Relaxed structures: I4/mmm Pa(110) on Im-3m Cs(111)

7 cells of Pa(110) on 1 of Cs(111), with [1-1-2] along [10-1]; the film is strained by +3.5% and +3.1% in the plane and −3.2% along its normal. The learned potential PET-MAD placed the film on the substrate, for up to three pairs of terminations. DFT then relaxed up to 6 Å on each side of the interface, with the rest of the substrate held and the rest of the film rigid, and the same atoms of each slab alone.

The interface (Cs7Pa35), relaxed in r2SCAN+rVV10:
42
Lattice="8.7124 0 0 -4.3562 7.5451 0 0 0 35.84" pbc="T T F"
Cs 0.01 0.015 6.724
Cs 4.358 2.516 8.382
Cs 0.008 5.034 10.044
Cs 0 0 11.954
Cs 5.769 4.644 15.53
Cs 1.454 2.519 15.603
Cs 1.109 7.313 15.577
Pa 4.39 0.004 19.325
Pa 1.274 1.044 19.312
Pa 6.885 2.135 19.259
Pa 3.788 3.238 19.285
Pa 0.667 4.307 19.29
Pa -2.424 5.373 19.345
Pa 3.17 6.462 19.272
Pa 0.042 0.011 21.875
Pa 5.651 1.089 21.865
Pa 2.535 2.181 21.858
Pa -0.58 3.243 21.855
Pa 5.021 4.321 21.879
Pa 1.912 5.406 21.861
Pa -1.198 6.487 21.887
Pa 3.959 0.54 24.646
Pa 0.847 1.618 24.646
Pa 6.448 2.696 24.646
Pa 3.337 3.774 24.646
Pa 0.225 4.852 24.646
Pa -2.887 5.93 24.646
Pa 2.714 7.008 24.646
Pa 8.301 0.537 27.273
Pa 5.19 1.615 27.273
Pa 2.078 2.693 27.273
Pa -1.033 3.771 27.273
Pa 4.567 4.848 27.273
Pa 1.456 5.926 27.273
Pa -1.656 7.004 27.273
Pa 3.931 0.552 29.88
Pa 0.819 1.63 29.88
Pa 6.42 2.708 29.88
Pa 3.309 3.786 29.88
Pa 0.197 4.864 29.88
Pa -2.914 5.942 29.88
Pa 2.686 7.02 29.88

The strained slab of I4/mmm Pa(110) alone (Pa35), relaxed in r2SCAN+rVV10:
35
Lattice="8.7124 0 0 -4.3562 7.5451 0 0 0 24" pbc="T T F"
Pa 4.214 0.224 6.681
Pa 1.103 1.3 6.684
Pa 6.708 2.374 6.682
Pa 3.596 3.454 6.684
Pa 0.482 4.533 6.683
Pa -2.629 5.61 6.683
Pa 2.969 6.689 6.682
Pa 8.572 0.226 9.272
Pa 5.46 1.305 9.271
Pa 2.35 2.38 9.271
Pa -0.761 3.459 9.27
Pa 4.837 4.538 9.271
Pa 1.727 5.615 9.27
Pa -1.384 6.691 9.27
Pa 4.21 0.194 12.009
Pa 1.099 1.272 12.009
Pa 6.699 2.349 12.009
Pa 3.588 3.427 12.009
Pa 0.476 4.505 12.009
Pa -2.635 5.583 12.009
Pa 2.965 6.661 12.009
Pa 8.553 0.19 14.637
Pa 5.441 1.268 14.637
Pa 2.329 2.346 14.637
Pa -0.782 3.424 14.637
Pa 4.819 4.501 14.637
Pa 1.707 5.579 14.637
Pa -1.405 6.657 14.637
Pa 4.182 0.206 17.244
Pa 1.071 1.283 17.244
Pa 6.671 2.361 17.244
Pa 3.56 3.439 17.244
Pa 0.448 4.517 17.244
Pa -2.663 5.595 17.244
Pa 2.938 6.673 17.244
